Relaxed structures from a DFT study of these cases:
- an O vacancy with added N near the interface of amorphous HfO2 on amorphous In2O3
- an O vacancy near the interface of amorphous HfO2 on amorphous In2O3

They can include metastable forms and reference structures, such as a clean host or a free molecule. Learned potentials proposed many of the starting structures, and made any amorphous part.

A periodic cell (Hf40In52NO157, charge +3), relaxed in r2SCAN:
250
Lattice="11 0 0 0 11 0 0 0 26.2338" pbc="T T T"
O 10.841 9.407 0.022
O 7.662 3.644 0.072
O 4.166 6.216 0.326
Hf 7.749 8.043 0.339
Hf 5.917 5.192 0.376
In 2.074 5.485 0.414
O 9.568 6.99 0.365
O 5.762 9.319 0.397
O 10.724 4.436 0.504
O 1.002 0.797 0.617
In 9.709 0.099 0.677
O 7.635 0.87 0.748
O 2.589 3.549 1.064
In 3.981 8.11 1.112
O 2.442 9.554 1.19
In 5.679 0.258 1.488
In 0.633 2.799 1.605
O 7.153 6.551 1.577
O 8.563 9.407 1.645
O 3.742 1.223 1.67
In 0.477 8.44 1.797
O 2.015 6.965 1.972
O 9.874 1.736 2.062
In 7.938 2.602 2.118
In 9.841 5.532 2.107
O 5.412 4.642 2.234
In 2.155 0.168 2.578
O 5.995 2.096 2.611
In 4.04 3.154 2.783
O 0.586 4.56 3.03
O 4.621 7.641 3.073
O 8.401 4.399 3.173
O 10.568 7.167 3.246
O 0.474 10.025 3.304
In 6.183 6.247 3.374
O 1.262 1.859 3.492
In 7.676 9.675 3.497
O 5.683 10.323 3.474
O 8.095 0.875 3.803
In 1.823 6.223 3.873
In 10.208 0.891 4.089
O 3.158 4.535 4.328
O 7.387 7.715 4.386
In 6.16 1.201 4.561
In 4.333 8.943 4.639
O 2.954 10.562 4.58
O 4.275 2.212 4.708
In 1.156 3.552 4.848
O 9.184 9.709 4.86
In 9.542 7.661 4.967
O 10.131 2.819 5.237
O 6.227 5.322 5.243
O 2.452 7.823 5.189
In 8.413 4.058 5.303
In 1.197 9.61 5.425
O 0.977 5.599 5.756
O 6.832 2.816 5.874
In 4.742 3.986 5.869
O 10.925 0.291 5.996
O 8.935 5.981 6.011
In 3.326 1.064 6.22
O 5.577 0.203 6.391
In 6.752 6.969 6.439
O 4.922 8.13 6.476
O 10.806 8.512 6.603
O 1.72 2.555 6.653
In 9.219 10.115 6.935
In 2.668 6.665 7.032
In 10.688 2.011 7.267
O 7.59 8.76 7.264
In 10.564 5.606 7.354
N 2.458 10.444 7.424
O 4.398 2.478 7.491
O 4.193 5.262 7.519
In 6.598 1.748 7.654
O 9.581 3.777 7.736
O 8.754 0.997 7.821
In 5.509 9.694 7.89
O 1.276 10.72 8.159
O 1.479 5.013 8.255
O 7.208 5.966 8.343
In 2.773 3.427 8.48
O 3.481 10.354 8.484
O 1.988 7.589 8.746
In 0.358 8.844 8.845
O 10.139 6.999 8.868
In 8.085 7.771 9.137
O 6.7 3.179 9.237
O 9.371 9.633 9.189
O 6.323 0.398 9.278
In 5.592 5.07 9.278
O 5.961 8.438 9.424
O 1.322 2.18 9.491
In 8.669 3.99 9.627
In 8.367 0.324 10.037
In 2.244 0.352 10.042
In 1.088 6.024 10.003
O 4.127 3.812 10.16
O 10.427 4.725 10.467
In 5.409 1.993 10.661
O 9.328 2.078 10.663
O 1.047 9.839 10.775
In 0.296 2.946 11.167
O 7.867 7.605 11.21
In 5.204 8.034 11.224
O 5.613 5.966 11.281
O 3.262 7.228 11.343
O 3.626 1.15 11.375
O 7.728 4.375 11.483
O 0.332 7.191 11.543
O 1.734 4.701 11.663
O 6.86 1.139 11.947
In 3.748 5.205 11.998
In 9.615 8.315 11.987
O 8.873 10.31 11.967
In 1.853 8.507 12.148
In 8.249 2.704 12.544
In 7.456 6.058 12.61
O 0.909 1.498 12.719
In 10.993 5.5 12.881
O 10.233 3.607 13.023
O 4.542 3.525 13.085
O 5.754 8.788 13.081
In 2.96 2.182 13.16
In 7.117 10.376 13.249
In 10.414 10.992 13.285
O 0.102 9.049 13.42
O 9.348 6.787 13.457
O 3.119 9.039 13.655
O 9.174 1.495 14.037
O 3.941 5.976 14.125
O 7.126 3.356 14.274
O 1.662 3.72 14.269
O 6.567 6.008 14.488
O 8.697 9.274 14.648
O 3.615 0.932 14.671
Hf 0.093 2.574 14.673
O 0.717 6.331 14.688
Hf 5.37 4.25 14.845
Hf 4.499 8.021 14.784
In 2.193 10.38 14.959
O 6.819 0.331 15.11
O 0.438 0.487 15.157
Hf 10.387 7.964 15.182
Hf 2.373 5.416 15.486
Hf 7.915 2.138 15.72
O 9.639 3.536 15.728
O 6.205 8.396 15.768
O 1.182 8.713 15.756
O 3.597 3.81 15.96
O 3.845 9.66 16.159
Hf 4.889 0.57 16.262
O 9.18 6.441 16.266
O 3.328 7.097 16.3
O 5.881 2.513 16.373
Hf 7.143 6.774 16.43
Hf 8.037 9.969 16.466
O 9.098 0.726 16.631
O 0.858 2.378 16.67
O 5.733 5.285 16.693
O 9.982 9.237 16.896
Hf 9.361 4.67 17.349
O 1.693 4.997 17.352
Hf 2.261 8.427 17.423
Hf 0.05 0.707 17.457
O 6.252 10.657 17.482
O 8.026 3.155 17.576
O 3.617 1.116 17.676
Hf 2.541 3.079 17.684
O 7.769 8.293 17.75
O 1.483 10.338 17.872
Hf 6.22 3.921 18.044
O 0.627 7.413 18.154
O 7.617 5.567 18.267
O 4.369 3.4 18.592
O 10.582 4.387 18.837
Hf 9.895 8.548 18.844
O 8.479 10.275 18.869
O 1.462 1.599 19.007
O 10.037 1.489 19.097
Hf 6.555 9.616 19.149
O 3.146 9 19.222
Hf 2.891 0.087 19.406
Hf 1.177 5.758 19.385
O 5.808 7.793 19.387
O 3.104 6.25 19.538
O 2.104 3.834 19.659
O 9.025 7.137 19.933
O 4.957 10.675 19.931
O 6.133 4.364 20.129
Hf 0.206 2.852 20.176
Hf 7.117 6.328 20.233
O 10.502 9.82 20.278
Hf 8.924 0.499 20.487
Hf 3.998 7.614 20.52
Hf 4.088 3.583 20.564
O 7.206 1.719 20.672
O 0.485 7.329 20.675
O 3.649 1.624 20.85
O 7.179 10.159 21.114
O 0.26 4.816 21.236
O 8.414 5.047 21.295
O 1.912 10.673 21.255
O 9.562 2.392 21.436
O 5.45 6.563 21.467
Hf 5.624 0.69 21.575
Hf 0.821 9.012 21.755
Hf 7.44 3.427 21.886
Hf 9.885 6.439 21.854
O 1.077 2.363 22.017
O 3.178 4.626 22.002
O 7.774 7.496 22.046
O 2.758 8.03 22.064
O 5.372 2.775 22.209
O 9.338 0.009 22.436
O 10.002 8.404 22.673
Hf 2.495 0.996 22.822
O 4.264 10.835 22.784
Hf 8.067 9.434 22.938
Hf 1.329 4.337 23.022
O 6.437 4.744 23.244
O 0.695 6.377 23.231
Hf 10.235 1.67 23.341
Hf 6.371 6.78 23.387
O 6.796 0.305 23.583
O 6.141 8.821 23.646
O 8.254 2.858 23.661
Hf 4.431 4.325 23.657
O 2.971 2.747 23.837
O 4.443 6.404 23.806
O 0.828 0.5 23.882
O 9.279 6.118 23.91
O 1.117 8.938 23.879
Hf 2.578 7.252 24.006
O 10.852 3.495 24.092
O 2.502 5.125 24.543
Hf 5.004 10.216 24.602
Hf 10.463 7.689 24.74
O 8.601 8.825 24.844
O 3.144 0.375 24.889
O 9.299 1.054 25.075
Hf 7.344 1.68 25.112
In 9.283 4.457 25.148
O 3.459 8.839 25.063
O 6.801 6.588 25.369
O 4.995 3.702 25.511
Hf 1.662 10.17 25.496
O 5.44 0.98 25.663
O 1.254 7.194 25.695
In 3.523 2.16 25.929

A periodic cell (Hf40In52NO157, charge +4, net moment 1 μB), relaxed in HSE06:
250
Lattice="11 0 0 0 11 0 0 0 26.2338" pbc="T T T"
O 7.625 3.647 0.047
O 10.847 9.433 0.03
O 4.189 6.275 0.343
Hf 7.764 8.05 0.347
Hf 5.925 5.211 0.368
In 2.166 5.514 0.414
O 9.591 7.042 0.428
O 5.735 9.357 0.407
O 10.61 4.386 0.521
O 1.009 0.83 0.623
In 9.692 0.098 0.677
O 7.633 0.877 0.739
O 2.567 3.562 1.062
In 3.993 8.165 1.107
O 2.435 9.565 1.188
In 5.687 0.281 1.493
In 0.606 2.82 1.585
O 7.107 6.587 1.582
O 3.747 1.248 1.688
O 8.522 9.435 1.654
In 0.469 8.406 1.757
In 7.939 2.639 2.038
O 1.999 6.956 1.981
O 9.85 1.734 2.055
In 9.862 5.543 2.104
O 5.391 4.669 2.231
In 2.117 0.203 2.518
O 6.034 2.112 2.604
In 4.055 3.172 2.758
O 0.579 4.561 3.034
O 8.414 4.398 3.124
O 4.576 7.712 3.087
O 0.465 10.029 3.237
O 10.58 7.167 3.272
In 6.109 6.307 3.356
O 1.218 1.859 3.481
In 7.676 9.687 3.521
O 5.681 10.355 3.496
O 8.108 0.833 3.863
In 1.79 6.229 3.876
In 10.195 0.96 4.071
O 3.127 4.539 4.325
O 7.359 7.723 4.39
In 6.182 1.235 4.549
O 4.299 2.247 4.667
In 4.281 8.993 4.656
O 2.868 10.588 4.669
In 1.163 3.548 4.835
O 9.221 9.641 4.851
In 9.495 7.612 4.967
O 10.111 2.87 5.224
In 8.369 4.093 5.217
O 6.186 5.366 5.208
O 2.405 7.841 5.206
In 1.05 9.589 5.269
In 4.718 4.027 5.843
O 0.963 5.581 5.775
O 6.832 2.857 5.855
O 10.898 0.296 5.974
O 8.937 5.944 6.004
In 3.361 1.095 6.15
O 5.568 0.273 6.405
In 6.674 7.018 6.418
O 4.94 8.27 6.479
O 1.698 2.477 6.628
O 10.824 8.545 6.619
In 9.22 10.112 6.911
In 2.571 6.597 7.017
In 10.611 2.031 7.188
O 7.601 8.78 7.256
O 4.364 2.519 7.434
In 10.531 5.553 7.364
O 4.171 5.306 7.47
In 6.625 1.807 7.638
N 2.72 10.548 7.686
O 8.752 0.991 7.78
O 9.576 3.753 7.793
In 5.629 9.759 7.891
O 1.493 10.64 8.152
O 1.458 4.955 8.267
O 7.09 6.07 8.286
In 2.749 3.371 8.488
O 1.96 7.544 8.732
O 3.598 10.534 8.688
O 10.115 6.97 8.837
In 0.342 8.793 8.833
In 8.082 7.768 9.124
O 6.705 3.222 9.214
In 5.564 5.068 9.231
O 9.406 9.644 9.152
O 6.377 0.472 9.26
O 1.353 2.131 9.542
O 6.044 8.604 9.498
In 8.685 3.913 9.683
In 8.384 0.301 10.04
In 1.068 5.985 10.004
O 4.136 3.787 10.12
In 2.179 0.375 10.278
O 10.429 4.692 10.479
In 5.425 2.005 10.67
O 9.338 2.042 10.68
O 1.053 9.76 10.746
In 0.308 2.937 11.19
O 5.615 5.96 11.226
O 7.917 7.538 11.185
In 5.213 8.024 11.209
O 3.284 7.233 11.343
O 3.663 1.18 11.442
O 7.73 4.328 11.508
O 0.321 7.162 11.535
O 1.747 4.708 11.655
O 6.864 1.134 11.945
In 3.762 5.211 11.986
In 9.607 8.287 12.017
O 8.865 10.283 11.972
In 1.841 8.451 12.162
In 8.254 2.672 12.572
In 7.467 6.029 12.591
O 0.938 1.432 12.656
In 10.999 5.483 12.891
O 10.255 3.585 13.024
O 4.547 3.55 13.073
O 5.75 8.793 13.055
In 2.981 2.199 13.211
In 7.098 10.371 13.241
In 10.404 10.965 13.306
O 0.097 9.031 13.409
O 9.353 6.755 13.458
O 3.105 9.053 13.632
O 9.196 1.48 14.045
O 3.947 5.987 14.115
O 7.128 3.305 14.284
O 1.674 3.683 14.26
O 6.598 5.958 14.462
O 3.623 0.923 14.687
Hf 0.092 2.555 14.682
O 0.732 6.312 14.678
O 8.717 9.249 14.651
Hf 5.391 4.24 14.837
Hf 4.48 8.027 14.772
In 2.202 10.375 14.954
O 6.836 0.308 15.105
O 0.459 0.483 15.139
Hf 10.392 7.943 15.19
Hf 2.392 5.409 15.485
Hf 7.923 2.114 15.739
O 9.643 3.509 15.739
O 6.197 8.358 15.732
O 1.181 8.717 15.751
O 3.612 3.808 15.948
O 3.842 9.651 16.151
Hf 4.898 0.561 16.273
O 9.185 6.416 16.268
O 3.319 7.098 16.287
O 5.892 2.489 16.387
Hf 7.148 6.758 16.413
Hf 8.052 9.946 16.464
O 9.116 0.7 16.635
O 0.868 2.368 16.666
O 5.752 5.266 16.676
O 9.974 9.187 16.906
O 1.713 4.986 17.349
Hf 9.359 4.656 17.355
Hf 2.262 8.431 17.419
Hf 0.062 0.712 17.473
O 6.268 10.639 17.472
O 8.026 3.144 17.58
O 3.62 1.105 17.678
Hf 2.55 3.073 17.683
O 7.741 8.28 17.737
O 1.478 10.331 17.886
Hf 6.221 3.911 18.042
O 0.641 7.405 18.155
O 7.615 5.554 18.264
O 4.371 3.396 18.595
O 10.591 4.384 18.835
Hf 9.909 8.534 18.863
O 8.489 10.248 18.878
O 1.469 1.6 19.001
O 10.048 1.478 19.105
Hf 6.562 9.605 19.145
O 3.155 8.995 19.216
Hf 2.895 0.081 19.41
Hf 1.185 5.753 19.381
O 5.809 7.793 19.411
O 3.105 6.246 19.551
O 2.107 3.829 19.658
O 9.009 7.137 19.941
O 4.966 10.674 19.926
O 6.134 4.357 20.128
Hf 0.212 2.85 20.18
Hf 7.113 6.323 20.236
O 10.506 9.818 20.289
Hf 8.929 0.488 20.494
Hf 3.998 7.612 20.523
Hf 4.085 3.583 20.564
O 7.213 1.716 20.692
O 0.461 7.331 20.665
O 3.654 1.619 20.849
O 7.181 10.159 21.116
O 0.26 4.812 21.238
O 8.404 5.048 21.311
O 1.917 10.668 21.26
O 9.578 2.369 21.437
O 5.449 6.556 21.474
Hf 5.626 0.685 21.564
Hf 0.817 9.008 21.758
Hf 7.421 3.431 21.89
Hf 9.882 6.437 21.859
O 1.083 2.365 22.021
O 3.175 4.619 22.007
O 7.771 7.488 22.065
O 2.747 8.031 22.06
O 5.367 2.778 22.205
O 9.335 10.998 22.443
O 10.001 8.393 22.681
Hf 2.506 1.005 22.814
O 4.271 10.85 22.79
Hf 8.064 9.425 22.945
Hf 1.327 4.336 23.023
O 0.704 6.384 23.221
Hf 10.243 1.659 23.337
O 6.426 4.741 23.263
Hf 6.356 6.784 23.39
O 6.795 0.292 23.595
O 8.253 2.851 23.657
Hf 4.418 4.329 23.66
O 6.143 8.821 23.664
O 2.965 2.753 23.845
O 4.433 6.408 23.814
O 0.84 0.492 23.873
O 9.308 6.106 23.937
O 1.104 8.929 23.888
Hf 2.567 7.258 24
O 10.853 3.484 24.088
O 2.497 5.134 24.543
Hf 5.001 10.23 24.607
Hf 10.467 7.683 24.741
O 3.147 0.389 24.896
O 8.611 8.818 24.85
O 9.305 1.056 25.079
Hf 7.346 1.661 25.095
In 9.266 4.418 25.118
O 3.441 8.859 25.055
O 6.823 6.59 25.37
O 4.943 3.743 25.536
Hf 1.659 10.183 25.481
O 5.437 1.002 25.667
O 1.251 7.179 25.703
In 3.516 2.171 25.929

A periodic cell (Hf40In52NO157, charge +3), relaxed in HSE06:
250
Lattice="11 0 0 0 11 0 0 0 26.2338" pbc="T T T"
O 7.634 3.63 0.056
O 10.851 9.394 0.062
O 4.18 6.252 0.334
Hf 7.763 8.023 0.34
Hf 5.919 5.19 0.381
In 2.146 5.499 0.425
O 9.549 6.975 0.375
O 5.727 9.352 0.397
O 10.641 4.377 0.527
O 1.018 0.802 0.618
In 9.69 0.075 0.671
O 7.629 0.867 0.748
O 2.568 3.551 1.063
In 3.996 8.143 1.104
O 2.445 9.559 1.203
In 5.676 0.278 1.493
In 0.617 2.794 1.598
O 7.104 6.565 1.578
O 8.526 9.413 1.641
O 3.741 1.242 1.682
In 0.514 8.449 1.827
O 2.013 6.955 1.99
O 9.873 1.695 2.052
In 7.951 2.585 2.099
In 9.865 5.53 2.108
O 5.379 4.66 2.238
In 2.149 0.183 2.575
O 6.008 2.108 2.611
In 4.045 3.157 2.784
O 0.589 4.564 3.033
O 8.418 4.379 3.13
O 4.607 7.691 3.069
O 10.56 7.172 3.242
O 0.495 10.023 3.319
In 6.133 6.283 3.365
O 1.238 1.863 3.481
In 7.669 9.682 3.5
O 5.693 10.348 3.478
O 8.098 0.878 3.814
In 1.819 6.22 3.885
In 10.203 0.886 4.077
O 3.137 4.531 4.329
O 7.394 7.715 4.366
In 6.166 1.224 4.559
In 4.317 8.971 4.637
O 2.951 10.579 4.584
O 4.282 2.23 4.706
In 1.147 3.549 4.837
O 9.176 9.701 4.853
In 9.543 7.668 4.961
O 10.111 2.842 5.218
In 8.392 4.082 5.235
O 6.191 5.361 5.222
O 2.452 7.812 5.211
In 1.214 9.625 5.44
O 0.959 5.596 5.763
O 6.838 2.854 5.857
In 4.726 4.015 5.86
O 10.915 0.298 5.975
O 8.944 5.97 5.976
In 3.328 1.096 6.221
O 5.607 0.262 6.407
In 6.74 7.016 6.405
O 4.978 8.226 6.445
O 1.688 2.556 6.646
O 10.812 8.539 6.591
In 9.226 10.12 6.921
In 2.58 6.617 7.036
In 10.645 2.025 7.202
In 10.528 5.584 7.35
O 7.616 8.778 7.258
N 2.485 10.477 7.423
O 4.38 2.521 7.47
O 4.155 5.286 7.496
In 6.626 1.789 7.636
O 8.764 0.998 7.799
O 9.588 3.767 7.775
In 5.534 9.734 7.881
O 1.314 10.728 8.152
O 1.448 4.996 8.264
O 7.118 6.068 8.297
In 2.764 3.432 8.489
O 3.491 10.357 8.458
O 1.953 7.565 8.746
O 10.132 6.996 8.842
In 0.368 8.862 8.839
In 8.088 7.791 9.125
O 6.719 3.22 9.208
In 5.589 5.075 9.24
O 9.391 9.644 9.182
O 6.355 0.474 9.272
O 6.042 8.612 9.491
O 1.397 2.188 9.56
In 8.694 3.916 9.668
In 2.284 0.349 10.042
In 8.377 0.311 10.035
In 1.025 6.02 9.992
O 4.153 3.816 10.139
O 10.422 4.701 10.489
In 5.431 2.005 10.651
O 9.35 2.046 10.683
O 1.092 9.837 10.755
In 0.325 2.945 11.188
O 5.625 5.971 11.24
O 7.91 7.559 11.193
In 5.233 8.037 11.212
O 3.66 1.155 11.373
O 3.305 7.259 11.367
O 7.731 4.334 11.497
O 0.331 7.197 11.545
O 1.741 4.739 11.652
O 6.866 1.147 11.95
In 3.759 5.223 11.976
In 9.609 8.304 12.015
O 8.867 10.298 11.983
In 1.857 8.504 12.132
In 8.264 2.684 12.566
In 7.477 6.032 12.586
O 0.923 1.496 12.732
In 0.015 5.5 12.89
O 10.252 3.607 13.027
O 4.525 3.548 13.074
O 5.746 8.812 13.065
In 2.987 2.168 13.159
In 7.1 10.386 13.24
In 10.423 10.991 13.285
O 0.096 9.054 13.414
O 9.361 6.766 13.454
O 3.095 9.059 13.646
O 9.197 1.486 14.044
O 3.955 5.985 14.125
O 7.119 3.306 14.277
O 1.679 3.711 14.267
O 6.61 5.957 14.461
O 3.623 0.928 14.674
Hf 0.109 2.57 14.674
O 0.728 6.325 14.688
O 8.697 9.23 14.667
Hf 5.382 4.244 14.83
Hf 4.47 8.031 14.771
In 2.193 10.383 14.96
O 6.834 0.312 15.108
O 0.45 0.487 15.158
Hf 10.389 7.953 15.186
Hf 2.387 5.41 15.483
Hf 7.925 2.121 15.731
O 9.64 3.515 15.737
O 6.178 8.354 15.745
O 1.174 8.724 15.76
O 3.613 3.813 15.961
O 3.834 9.661 16.156
Hf 4.893 0.564 16.267
O 9.187 6.422 16.272
O 3.312 7.105 16.288
O 5.891 2.491 16.386
Hf 7.146 6.76 16.406
Hf 8.048 9.952 16.467
O 9.108 0.707 16.639
O 0.867 2.376 16.669
O 5.75 5.269 16.671
O 9.975 9.204 16.911
Hf 9.358 4.658 17.352
O 1.709 4.991 17.352
Hf 2.256 8.433 17.421
Hf 0.059 0.713 17.463
O 6.258 10.639 17.473
O 8.023 3.148 17.578
O 3.616 1.106 17.676
Hf 2.548 3.079 17.682
O 7.743 8.283 17.738
O 1.474 10.334 17.893
Hf 6.216 3.913 18.036
O 0.634 7.409 18.163
O 7.609 5.556 18.261
O 4.371 3.391 18.599
O 10.587 4.382 18.836
Hf 9.898 8.536 18.86
O 8.479 10.252 18.881
O 1.468 1.602 19.003
O 10.048 1.474 19.107
Hf 6.554 9.607 19.145
O 3.154 8.998 19.218
Hf 2.891 0.083 19.412
Hf 1.179 5.752 19.384
O 5.806 7.793 19.412
O 3.099 6.252 19.552
O 2.106 3.831 19.659
O 9.007 7.133 19.94
O 4.963 10.674 19.932
O 6.131 4.354 20.126
Hf 0.21 2.847 20.18
Hf 7.11 6.319 20.235
O 10.496 9.81 20.294
Hf 8.928 0.485 20.497
Hf 3.993 7.614 20.527
Hf 4.085 3.574 20.568
O 7.211 1.711 20.696
O 0.462 7.324 20.675
O 3.647 1.614 20.855
O 7.178 10.153 21.119
O 0.257 4.806 21.239
O 8.401 5.042 21.306
O 1.908 10.664 21.262
O 9.576 2.366 21.438
O 5.444 6.554 21.47
Hf 5.627 0.678 21.577
Hf 0.811 9.002 21.767
Hf 7.42 3.425 21.894
Hf 9.878 6.431 21.861
O 1.078 2.36 22.024
O 3.171 4.608 22.008
O 7.766 7.483 22.065
O 2.742 8.03 22.066
O 5.365 2.77 22.206
O 9.332 10.994 22.446
O 9.996 8.385 22.684
Hf 2.499 0.995 22.82
O 4.264 10.84 22.791
Hf 8.062 9.421 22.948
Hf 1.322 4.329 23.027
O 0.7 6.376 23.224
Hf 10.235 1.657 23.342
O 6.418 4.736 23.255
Hf 6.348 6.777 23.389
O 6.788 0.289 23.596
O 8.248 2.84 23.658
Hf 4.412 4.322 23.665
O 6.14 8.815 23.663
O 2.962 2.743 23.848
O 4.425 6.402 23.806
O 0.833 0.489 23.88
O 9.302 6.092 23.925
O 1.098 8.924 23.9
Hf 2.561 7.251 24.01
O 10.844 3.482 24.091
O 2.496 5.122 24.544
Hf 4.999 10.221 24.614
Hf 10.463 7.667 24.751
O 3.145 0.378 24.897
O 8.611 8.816 24.851
O 9.298 1.043 25.081
Hf 7.343 1.668 25.112
In 9.271 4.428 25.145
O 3.438 8.847 25.064
O 6.802 6.577 25.366
O 4.952 3.723 25.53
Hf 1.654 10.182 25.503
O 5.435 0.995 25.666
O 1.247 7.156 25.702
In 3.513 2.161 25.936

A periodic cell (Hf40In52O158), relaxed in r2SCAN:
250
Lattice="11 0 0 0 11 0 0 0 26.2338" pbc="T T T"
O 7.656 3.697 0.021
O 10.761 9.357 0.02
O 9.414 6.832 0.16
Hf 5.814 5.226 0.344
O 4.051 6.186 0.327
Hf 7.723 8.002 0.322
In 1.94 5.426 0.415
O 5.67 9.31 0.351
O 10.791 4.409 0.483
O 0.918 0.741 0.6
In 9.643 0.094 0.675
O 7.624 0.92 0.715
O 2.615 3.489 1.011
In 3.922 8.095 1.1
O 2.388 9.529 1.182
In 5.771 0.199 1.533
In 0.675 2.702 1.588
O 6.883 6.674 1.578
O 8.457 9.4 1.607
O 3.812 1.17 1.683
In 0.387 8.454 1.863
In 7.922 2.736 2.022
O 1.798 6.899 1.969
O 9.812 1.742 2.075
O 5.422 4.518 2.174
In 10.016 5.411 2.202
In 2.252 0.092 2.646
O 6.147 1.997 2.73
In 4.112 3.021 2.846
O 0.782 4.483 2.927
O 10.113 7.265 3.021
O 4.243 7.388 3.103
O 8.465 4.399 3.173
O 0.496 10.015 3.33
In 6.033 6.163 3.387
O 5.761 10.236 3.438
O 1.318 1.8 3.464
In 7.775 9.377 3.607
In 2.28 6.223 3.864
In 10.261 0.867 4.05
O 8.213 0.431 4.108
O 3.25 4.435 4.413
O 6.6 7.844 4.533
O 3.087 10.474 4.565
In 6.296 1.041 4.662
In 4.544 8.846 4.652
O 4.407 2.117 4.754
In 1.138 3.567 4.816
O 9.222 9.055 4.97
O 10.145 2.754 5.134
O 6.387 5.138 5.139
In 10.146 7.233 5.128
O 2.519 7.734 5.304
In 8.441 4.049 5.388
O 0.535 5.614 5.436
In 1.308 9.594 5.449
O 10.882 0.148 5.946
O 6.911 2.688 5.967
In 4.887 3.897 5.951
O 8.808 6.002 6.132
In 3.425 1.001 6.247
In 6.683 6.833 6.507
O 5.554 0.164 6.595
O 1.706 2.45 6.59
O 4.822 8.212 6.65
O 0.052 8.487 6.72
In 9.254 9.887 6.877
In 10.672 1.893 7.167
In 3.154 6.909 7.233
O 2.556 10.27 7.189
O 4.811 5.532 7.343
O 7.555 8.643 7.376
In 10.656 5.42 7.503
O 4.335 2.491 7.567
O 9.499 3.644 7.578
O 8.873 0.843 7.782
In 6.711 1.687 7.777
O 1.762 5.181 7.91
In 5.571 9.587 8.13
O 1.567 10.594 8.218
In 2.652 3.353 8.483
O 7.479 5.627 8.593
O 10.215 6.958 8.825
In 0.495 8.735 8.843
O 2.236 7.625 8.943
In 8.165 7.586 9.127
O 9.531 9.487 9.194
O 6.727 0.136 9.284
O 5.843 7.828 9.25
In 5.611 5.142 9.396
O 1.337 2.023 9.483
O 6.524 2.989 9.47
In 8.644 4.024 9.541
In 8.741 0.25 9.94
O 10.74 4.546 9.89
O 3.641 4.634 9.925
In 1.495 5.904 9.988
O 4.344 10.225 10.02
In 2.426 0.232 10.101
In 5.451 1.204 10.639
O 9.319 2.11 10.668
O 0.994 9.891 10.816
In 0.318 2.942 11.107
In 5.068 8.23 11.085
O 7.884 7.771 11.188
O 3.53 1.584 11.313
O 5.646 6.047 11.423
O 0.388 7.113 11.446
O 8.012 4.545 11.486
O 3.244 7.259 11.481
O 1.704 4.673 11.803
In 9.73 8.355 11.809
O 8.947 10.341 11.948
In 3.772 5.29 12.033
O 6.802 1.074 12.182
In 1.815 8.535 12.15
In 8.169 2.743 12.464
In 7.449 6.21 12.576
O 0.898 1.561 12.771
O 10.243 3.662 12.942
In 0.017 5.557 12.914
O 5.722 8.78 13.049
In 10.424 0.055 13.246
In 2.926 2.35 13.172
O 4.508 3.67 13.168
In 7.171 10.295 13.271
O 9.387 6.903 13.416
O 0.081 9.083 13.398
O 3.089 9.163 13.637
O 9.153 1.569 14.005
O 7.102 3.403 14.232
O 3.963 6.081 14.192
O 1.617 3.813 14.342
O 6.654 6.034 14.525
Hf 0.048 2.641 14.635
O 3.578 1.048 14.672
O 0.711 6.411 14.719
Hf 4.465 8.116 14.735
O 8.647 9.324 14.673
Hf 5.385 4.335 14.851
In 2.162 10.487 14.932
O 6.8 0.369 15.14
Hf 10.355 8.028 15.139
O 0.384 0.545 15.169
Hf 2.376 5.495 15.505
Hf 7.883 2.191 15.662
O 9.608 3.618 15.687
O 1.142 8.811 15.731
O 6.155 8.454 15.764
O 3.578 3.882 15.985
O 3.811 9.757 16.136
Hf 4.862 0.635 16.234
O 5.854 2.59 16.346
O 9.16 6.517 16.267
O 3.294 7.194 16.316
Hf 7.106 6.838 16.417
Hf 8 10.053 16.486
O 9.061 0.802 16.625
O 0.817 2.438 16.667
O 5.682 5.372 16.721
O 9.959 9.332 16.893
Hf 9.331 4.733 17.316
Hf 0.01 0.759 17.428
O 1.674 5.064 17.361
Hf 2.207 8.505 17.391
O 7.993 3.221 17.531
O 6.197 10.715 17.501
O 3.592 1.169 17.672
Hf 2.513 3.129 17.655
O 7.745 8.359 17.748
O 1.454 10.41 17.861
Hf 6.189 3.978 18.024
O 0.589 7.471 18.131
O 7.594 5.618 18.255
O 4.343 3.437 18.579
O 10.549 4.433 18.808
Hf 9.855 8.602 18.813
O 8.433 10.341 18.851
O 1.424 1.643 19.004
O 9.997 1.541 19.077
Hf 6.513 9.659 19.143
O 3.086 9.045 19.208
Hf 2.851 0.137 19.392
Hf 1.149 5.805 19.357
O 5.761 7.835 19.357
O 2.071 3.875 19.637
O 3.073 6.283 19.552
O 8.983 7.191 19.907
O 4.904 10.684 19.952
O 6.091 4.413 20.109
Hf 0.171 2.896 20.15
Hf 7.072 6.377 20.21
O 10.461 9.866 20.256
Hf 8.886 0.55 20.469
Hf 4.048 3.612 20.543
Hf 3.952 7.673 20.505
O 7.156 1.752 20.644
O 0.453 7.375 20.646
O 3.607 1.659 20.832
O 7.142 10.201 21.094
O 0.223 4.857 21.2
O 8.38 5.083 21.239
O 1.866 10.713 21.246
O 9.522 2.438 21.405
O 5.397 6.614 21.444
Hf 5.58 0.719 21.584
Hf 0.781 9.05 21.739
Hf 7.401 3.465 21.849
Hf 9.841 6.475 21.805
O 1.028 2.406 22.009
O 3.128 4.646 21.98
O 7.715 7.542 22.004
O 2.713 8.064 22.056
O 5.333 2.802 22.182
O 9.294 0.055 22.416
O 9.954 8.448 22.635
Hf 2.439 1.022 22.832
O 4.21 10.88 22.791
Hf 8.015 9.478 22.917
Hf 1.27 4.371 22.998
O 6.387 4.782 23.17
O 0.645 6.409 23.189
Hf 10.171 1.729 23.333
Hf 6.325 6.811 23.356
O 6.75 0.32 23.551
O 8.182 2.845 23.6
Hf 4.385 4.342 23.624
O 6.074 8.848 23.605
O 2.961 2.75 23.82
O 9.209 6.157 23.802
O 4.397 6.419 23.798
O 0.77 0.549 23.882
O 1.064 8.975 23.862
Hf 2.52 7.262 24.003
O 10.757 3.577 24.059
O 2.449 5.13 24.513
Hf 4.949 10.214 24.618
Hf 10.401 7.72 24.692
O 8.528 8.86 24.807
O 3.089 0.372 24.91
O 9.255 1.069 25.049
Hf 7.309 1.714 25.076
O 3.398 8.836 25.051
In 9.278 4.642 25.22
O 6.741 6.576 25.329
O 5.016 3.7 25.445
Hf 1.59 10.179 25.517
O 1.18 7.172 25.644
O 5.43 0.972 25.655
In 3.569 2.145 25.93
